Relaxed structures from a DFT study of Bi on As's site at the extrinsic stacking fault on (111) in GaAs (F-43m)

They can include metastable forms, forms that only their symmetry keeps from distorting, and reference structures, such as a clean host or a free molecule. Many lattices were held, and may come from another functional. Learned potentials proposed many of the starting structures, and made any amorphous part.

A periodic cell with the fault and a point defect at one site (83 As, 1 Bi and 84 Ga atoms), relaxed in r2SCAN:
168
Lattice="12.0318 -6.9465 0 0 13.8931 0 0 0 22.9622" pbc="T T T"
Ga 4.159 -0.085 0.042
Ga 2.007 3.642 0.042
Ga 11.886 6.861 0.043
As 6.021 -3.475 2.439
As 10.025 -3.473 2.439
As 8.025 -0.005 2.44
As 6.018 3.474 2.439
As 10.022 3.472 2.44
As 8.019 6.942 2.44
As 0.002 6.95 2.439
As 4.009 6.95 2.44
As 2.006 10.416 2.439
As 4.039 -0.017 2.481
As 2.006 3.504 2.481
As 12.006 6.93 2.482
Ga 12.027 -4.628 3.257
Ga 6.036 -1.17 3.29
Ga 10.031 -1.156 3.258
Ga 4.017 2.318 3.257
Ga 8.022 2.311 3.258
Ga 12.029 2.317 3.257
Ga 2.005 5.811 3.289
Ga 6.013 5.791 3.258
Ga 10.008 5.777 3.29
Ga 4.016 9.263 3.258
Ga 8.022 9.257 3.258
Ga 2.007 12.728 3.257
As 8.024 -4.633 5.713
As 2.006 -1.159 5.713
As 6.028 -1.165 5.735
As 10.03 -1.159 5.713
As 0 2.315 5.713
As 4.012 2.315 5.713
As 8.019 2.314 5.712
As 2.006 5.802 5.735
As 6.014 5.787 5.713
As 10.016 5.781 5.735
As 0 9.264 5.712
As 4.012 9.264 5.713
Ga 10.027 -5.79 6.539
Ga 4.013 -2.316 6.54
Ga 8.032 -2.321 6.547
Ga 2.006 1.158 6.535
Ga 6.018 1.156 6.54
Ga 10.027 1.158 6.533
Ga 0.002 4.631 6.539
Ga 4.011 4.632 6.539
Ga 8.012 4.625 6.547
Ga 2.006 8.115 6.547
Ga 6.017 8.104 6.533
Ga 0 11.577 6.539
As 10.027 -5.789 9.007
As 4.011 -2.316 9.007
As 8.026 -2.319 9.012
As 2.005 1.157 9.003
As 6.016 1.157 9.007
As 10.027 1.157 8.999
As 0 4.63 9.007
As 4.011 4.63 9.007
As 8.017 4.628 9.012
As 2.006 8.109 9.012
As 6.016 8.104 8.999
As 0.001 11.577 9.007
Ga 2.005 -1.158 9.825
Ga 6.017 -1.16 9.823
Ga 10.029 -1.156 9.823
Ga 0.001 2.314 9.825
Ga 4.009 2.314 9.825
Ga 8.022 2.311 9.824
Ga 12.028 2.315 9.823
Ga 2.005 5.79 9.823
Ga 6.014 5.791 9.824
Ga 10.025 5.787 9.823
Ga 4.014 9.261 9.824
Ga 8.02 9.258 9.824
As 2.006 -1.159 12.276
As 6.018 -1.159 12.275
As 10.027 -1.154 12.273
As 0 2.315 12.276
As 4.012 2.315 12.276
As 8.026 2.312 12.273
As 12.029 2.313 12.273
As 2.006 5.79 12.274
As 6.017 5.793 12.273
As 10.026 5.787 12.274
As 4.015 9.259 12.273
As 8.018 9.259 12.273
Ga 6.016 -3.474 13.1
Ga 10.02 -3.47 13.084
Ga 4.013 -0.002 13.097
Ga 8.021 -0.001 13.1
Ga 2.006 3.475 13.096
Ga 6.023 3.476 13.084
Ga 10.027 3.473 13.1
Ga 0.001 6.945 13.099
Ga 4.011 6.945 13.1
Ga 8.022 6.946 13.1
Ga 12.03 6.944 13.097
Ga 2.006 10.412 13.084
As 10.012 -3.465 15.547
As 6.032 3.481 15.547
As 2.007 10.401 15.547
As 0.001 -0.001 15.565
As 4.012 -0.001 15.564
As 8.022 0.001 15.569
As 2.006 3.472 15.564
As 10.03 3.472 15.569
As 0 6.944 15.568
As 4.013 6.944 15.569
As 8.024 6.948 15.569
As 6.015 10.419 15.569
Ga 8.021 -4.63 16.388
Ga 12.012 -4.62 16.358
Ga 6.017 -1.158 16.387
Ga 10.026 -1.158 16.387
Ga 4.032 2.327 16.358
Ga 8.024 2.317 16.387
Ga 2.007 5.787 16.386
Ga 6.02 5.788 16.387
Ga 10.029 5.788 16.387
Ga 0.002 9.259 16.388
Ga 4.012 9.259 16.387
Ga 2.007 12.71 16.358
As 8.023 -4.632 18.844
As 12.008 -4.617 18.802
As 6.021 -1.161 18.843
As 10.028 -1.159 18.843
As 4.037 2.329 18.802
As 8.021 2.315 18.843
As 2.006 5.792 18.843
As 6.017 5.786 18.843
As 10.024 5.786 18.843
As 0.002 9.262 18.843
As 4.012 9.262 18.843
As 2.007 12.705 18.802
Ga 2.007 1.157 19.482
Ga 4.018 -2.315 19.662
Ga 8.026 -2.318 19.666
Ga 6.019 1.151 19.663
Ga 10.028 1.157 19.659
Ga 0.006 4.634 19.662
Ga 4.007 4.634 19.662
Ga 8.02 4.628 19.666
Ga 12.028 4.631 19.663
Ga 2.007 8.107 19.666
Ga 6.017 8.102 19.659
Ga 10.027 8.098 19.663
As 8.028 -2.319 22.123
As 12.01 -2.273 22.124
Bi 2.006 1.157 22.122
As 6.066 1.155 22.124
As 10.028 1.157 22.116
As 8.017 4.627 22.123
As 12.007 4.589 22.124
As 4.034 4.674 22.123
As 2.007 8.11 22.123
As 6.017 8.103 22.116
As 9.978 8.101 22.124
As 4.038 11.536 22.123
Ga 10.03 -3.476 22.947
Ga 8.052 -0.008 22.944
Ga 12.025 0.028 22.942
Ga 6.015 3.472 22.947
Ga 10.007 3.451 22.943
Ga 7.993 6.938 22.944
Ga 4.02 6.975 22.944
Ga 2.007 10.421 22.948
Ga 6.038 10.398 22.942
